Relaxed structures: P6/mmm NbB2(10-11) on Fm-3m TiN(100)

6 cells of NbB2(10-11) on 9 of TiN(100), with [2-1-1-3] along [011]; the film is strained by +2.9% and −1.3% in the plane and −0.2% along its normal. The learned potential PET-MAD placed the film on the substrate, for up to three pairs of terminations. DFT then relaxed up to 6 Å on each side of the interface, with the rest of the substrate held and the rest of the film rigid, and the same atoms of each slab alone.

The interface (72 B, 54 N, 36 Nb and 54 Ti atoms), relaxed in r2SCAN+rVV10:
216
Lattice="-8.9787 0 0 -2.9929 -8.9787 0 0 0 38.4" pbc="T T F"
N -8.977 -5.986 7.323
N -5.984 -5.986 7.323
N -2.992 -5.986 7.323
N -8.977 -2.993 7.323
N -5.984 -2.993 7.323
N -2.992 -2.993 7.323
N -8.977 0 7.323
N -5.984 0 7.323
N -2.991 0 7.323
Ti -10.475 -7.485 7.506
Ti -7.482 -7.485 7.506
Ti -4.489 -7.485 7.506
Ti -7.482 -4.492 7.506
Ti -4.489 -4.492 7.506
Ti -1.496 -4.492 7.506
Ti -7.482 -1.499 7.506
Ti -4.489 -1.499 7.506
Ti -1.496 -1.499 7.506
N -10.475 -7.484 9.486
N -7.482 -7.484 9.486
N -4.49 -7.484 9.486
Ti -8.981 -5.988 9.507
Ti -5.988 -5.988 9.507
Ti -2.995 -5.988 9.507
N -7.482 -4.491 9.486
N -4.49 -4.491 9.486
N -1.497 -4.491 9.486
Ti -8.981 -2.995 9.507
Ti -5.988 -2.995 9.507
Ti -2.995 -2.995 9.507
N -7.483 -1.498 9.486
N -4.49 -1.498 9.486
N -1.497 -1.498 9.486
Ti -5.988 -0.002 9.507
Ti -2.995 -0.002 9.507
Ti -0.002 -0.002 9.507
Ti -10.478 -7.482 11.587
Ti -7.485 -7.482 11.587
Ti -4.492 -7.482 11.587
N -8.979 -5.987 11.616
N -5.986 -5.987 11.616
N -2.993 -5.987 11.616
Ti -7.485 -4.49 11.587
Ti -4.492 -4.49 11.587
Ti -1.499 -4.49 11.587
N -8.979 -2.994 11.616
N -5.986 -2.994 11.616
N -2.993 -2.994 11.616
Ti -7.485 -1.497 11.587
Ti -4.492 -1.497 11.587
Ti -1.499 -1.497 11.587
N -5.986 -0.001 11.616
N -2.993 -0.001 11.616
N -0.001 -0.001 11.616
Ti -8.978 -8.97 13.716
Ti -5.978 -8.968 13.746
N -10.478 -7.481 13.678
N -7.483 -7.479 13.711
N -4.494 -7.481 13.705
Ti -8.971 -5.973 13.746
Ti -5.994 -5.99 13.735
Ti -3.001 -5.986 13.724
N -7.488 -4.489 13.71
N -4.494 -4.489 13.676
N -1.495 -4.486 13.698
Ti -8.984 -2.989 13.736
Ti -5.997 -3.005 13.727
Ti -2.987 -2.983 13.729
N -7.488 -1.496 13.685
N -4.489 -1.494 13.682
N -1.499 -1.494 13.712
Ti -0.011 -0.009 13.733
N -8.985 -8.977 15.824
Ti -10.467 -7.468 15.785
Ti -7.488 -7.477 15.834
Ti -4.501 -7.501 15.83
N -3 -5.984 15.83
Ti -7.496 -4.507 15.839
Ti -4.496 -4.492 15.778
Ti -1.503 -4.474 15.818
N -5.99 -2.99 15.833
N -3.002 -2.988 15.826
Ti -7.49 -1.511 15.8
Ti -4.483 -1.473 15.797
Ti -1.502 -1.504 15.84
N -5.985 -8.972 15.877
N -8.985 -5.979 15.854
N -5.99 -5.991 15.878
N -8.982 -2.995 15.88
N -0.002 0 15.857
N -10.48 -7.436 17.796
N -4.489 -4.462 17.797
N -7.472 -1.51 17.844
N -4.502 -1.46 17.842
Ti -9.003 -5.978 17.936
Ti -3.038 -5.993 17.86
Ti -5.963 -2.999 17.853
Ti -3.031 -2.989 17.894
Ti -8.906 -0.005 17.917
Ti -6.039 -0.016 17.891
Ti -5.999 -8.968 17.989
N -7.553 -7.486 18.044
N -4.429 -7.507 17.977
Ti -5.931 -5.979 17.992
N -7.435 -4.506 18.044
N -1.567 -4.471 17.964
Ti -8.951 -2.977 18.014
N -1.504 -1.511 18.06
B -10.283 -8.499 20.132
B -9.29 -5.515 20.247
B -4.806 -5.48 20.174
B -8.311 -2.49 20.242
B -3.799 -2.521 20.191
B -5.813 -8.498 20.269
Nb -8.04 -7.642 20.445
Nb -7.117 -4.602 20.424
Nb -1.594 -1.628 20.408
Nb -3.628 -7.617 20.516
Nb -2.551 -4.643 20.542
Nb -6.079 -1.645 20.604
B -10.356 -6.804 20.686
B -5.862 -6.768 20.696
B -9.354 -3.794 20.723
B -4.867 -3.788 20.664
B -8.353 -0.786 20.667
B -3.874 -0.821 20.713
B -6.923 -6.385 22.16
B -2.428 -6.41 22.172
B -5.921 -3.422 22.17
B -1.432 -3.391 22.181
B -4.918 -0.41 22.193
B -0.437 -0.411 22.16
Nb -10.179 -8.542 22.547
Nb -4.691 -5.553 22.544
Nb -5.689 -8.548 22.553
Nb -9.173 -5.568 22.55
Nb -8.185 -2.558 22.552
Nb -3.683 -2.569 22.553
B -7.953 -7.685 22.868
B -3.462 -7.694 22.88
B -6.955 -4.7 22.865
B -2.465 -4.698 22.884
B -5.955 -1.706 22.895
B -1.471 -1.699 22.862
B -9.017 -7.299 24.272
B -4.53 -7.299 24.267
B -8.02 -4.308 24.266
B -3.533 -4.306 24.274
B -7.026 -1.312 24.275
B -2.533 -1.313 24.27
Nb -6.79 -6.466 24.621
Nb -2.3 -6.459 24.629
Nb -5.79 -3.469 24.63
Nb -1.302 -3.474 24.628
Nb -4.792 -0.476 24.636
Nb -0.304 -0.478 24.622
B -10.052 -8.593 24.973
B -5.563 -8.593 24.973
B -9.055 -5.6 24.973
B -4.565 -5.6 24.973
B -8.057 -2.607 24.973
B -3.568 -2.607 24.973
B -11.105 -8.203 26.358
B -6.616 -8.203 26.358
B -10.108 -5.21 26.358
B -5.619 -5.21 26.358
B -9.11 -2.217 26.358
B -4.621 -2.217 26.358
Nb -8.863 -7.354 26.705
Nb -4.374 -7.354 26.705
Nb -7.865 -4.361 26.705
Nb -3.376 -4.361 26.705
Nb -6.868 -1.368 26.705
Nb -2.378 -1.368 26.705
B -11.118 -6.508 27.053
B -6.629 -6.508 27.053
B -10.12 -3.515 27.053
B -5.631 -3.515 27.053
B -9.123 -0.522 27.053
B -4.633 -0.522 27.053
B -7.688 -6.112 28.445
B -3.199 -6.112 28.445
B -6.691 -3.119 28.445
B -2.201 -3.119 28.445
B -5.693 -0.126 28.445
B -1.204 -0.126 28.445
Nb -10.941 -8.253 28.77
Nb -6.452 -8.253 28.77
Nb -9.944 -5.26 28.77
Nb -5.454 -5.26 28.77
Nb -8.946 -2.267 28.77
Nb -4.457 -2.267 28.77
B -8.725 -7.401 29.136
B -4.236 -7.401 29.136
B -7.727 -4.408 29.136
B -3.238 -4.408 29.136
B -6.73 -1.415 29.136
B -2.24 -1.415 29.136
B -9.757 -7.016 30.744
B -5.268 -7.016 30.744
B -8.759 -4.023 30.744
B -4.27 -4.023 30.744
B -7.762 -1.03 30.744
B -3.273 -1.03 30.744
Nb -7.53 -6.157 30.767
Nb -3.041 -6.157 30.767
Nb -6.533 -3.164 30.767
Nb -2.043 -3.164 30.767
Nb -5.535 -0.172 30.767
Nb -1.046 -0.172 30.767
B -10.841 -8.3 31.151
B -6.352 -8.3 31.151
B -9.843 -5.307 31.151
B -5.354 -5.307 31.151
B -8.846 -2.314 31.151
B -4.356 -2.314 31.151

The strained slab of P6/mmm NbB2(10-11) alone (72 B and 36 Nb atoms), relaxed in r2SCAN+rVV10:
108
Lattice="-8.9787 0 0 -2.9929 -8.9787 0 0 0 24" pbc="T T F"
B -10.246 -8.479 6.506
B -5.756 -8.479 6.506
B -9.248 -5.486 6.506
B -4.759 -5.486 6.506
B -8.251 -2.494 6.506
B -3.761 -2.494 6.506
Nb -8.037 -7.645 6.907
Nb -3.548 -7.645 6.907
B -10.309 -6.78 6.857
B -5.819 -6.78 6.857
Nb -7.039 -4.652 6.907
Nb -2.55 -4.652 6.907
B -9.311 -3.787 6.857
B -4.822 -3.787 6.857
Nb -6.042 -1.659 6.907
Nb -1.552 -1.659 6.907
B -8.313 -0.794 6.857
B -3.824 -0.794 6.857
B -6.869 -6.396 8.522
B -2.379 -6.396 8.522
B -5.871 -3.403 8.522
B -1.382 -3.403 8.522
B -4.873 -0.41 8.522
B -0.384 -0.41 8.522
Nb -10.135 -8.531 8.903
Nb -5.645 -8.531 8.903
Nb -9.137 -5.538 8.903
Nb -4.648 -5.538 8.903
Nb -8.139 -2.545 8.903
Nb -3.65 -2.545 8.903
B -7.91 -7.681 9.215
B -3.421 -7.681 9.215
B -6.913 -4.688 9.215
B -2.423 -4.688 9.215
B -5.915 -1.695 9.215
B -1.426 -1.695 9.215
B -8.984 -7.286 10.607
B -4.495 -7.286 10.607
B -7.987 -4.293 10.607
B -3.497 -4.293 10.607
B -6.989 -1.3 10.606
B -2.499 -1.3 10.606
Nb -6.758 -6.441 10.971
Nb -2.268 -6.441 10.971
Nb -5.76 -3.449 10.971
Nb -1.271 -3.449 10.971
Nb -4.762 -0.456 10.971
Nb -0.273 -0.456 10.971
B -10.018 -8.577 11.308
B -5.529 -8.577 11.308
B -9.02 -5.584 11.308
B -4.531 -5.584 11.308
B -8.023 -2.591 11.308
B -3.533 -2.591 11.308
B -11.071 -8.187 12.693
B -6.582 -8.187 12.693
B -10.073 -5.194 12.693
B -5.584 -5.194 12.693
B -9.076 -2.201 12.693
B -4.586 -2.201 12.693
Nb -8.829 -7.337 13.04
Nb -4.339 -7.337 13.04
Nb -7.831 -4.345 13.04
Nb -3.342 -4.345 13.04
Nb -6.833 -1.352 13.04
Nb -2.344 -1.352 13.04
B -11.084 -6.492 13.388
B -6.594 -6.492 13.388
B -10.086 -3.499 13.388
B -5.597 -3.499 13.388
B -9.088 -0.506 13.388
B -4.599 -0.506 13.388
B -7.654 -6.095 14.78
B -3.165 -6.095 14.78
B -6.656 -3.102 14.78
B -2.167 -3.102 14.78
B -5.659 -0.109 14.78
B -1.169 -0.109 14.78
Nb -10.907 -8.236 15.104
Nb -6.418 -8.236 15.104
Nb -9.909 -5.244 15.104
Nb -5.42 -5.244 15.104
Nb -8.912 -2.251 15.104
Nb -4.422 -2.251 15.104
B -8.691 -7.385 15.472
B -4.201 -7.385 15.472
B -7.693 -4.392 15.472
B -3.204 -4.392 15.472
B -6.695 -1.399 15.472
B -2.206 -1.399 15.472
B -9.723 -7 17.079
B -5.233 -7 17.079
Nb -7.496 -6.141 17.102
Nb -3.007 -6.141 17.102
B -8.725 -4.007 17.079
B -4.236 -4.007 17.079
Nb -6.498 -3.148 17.102
Nb -2.009 -3.148 17.102
B -7.728 -1.014 17.079
B -3.238 -1.014 17.079
Nb -5.501 -0.155 17.102
Nb -1.011 -0.155 17.102
B -10.807 -8.284 17.486
B -6.317 -8.284 17.486
B -9.809 -5.291 17.486
B -5.32 -5.291 17.486
B -8.811 -2.298 17.486
B -4.322 -2.298 17.486
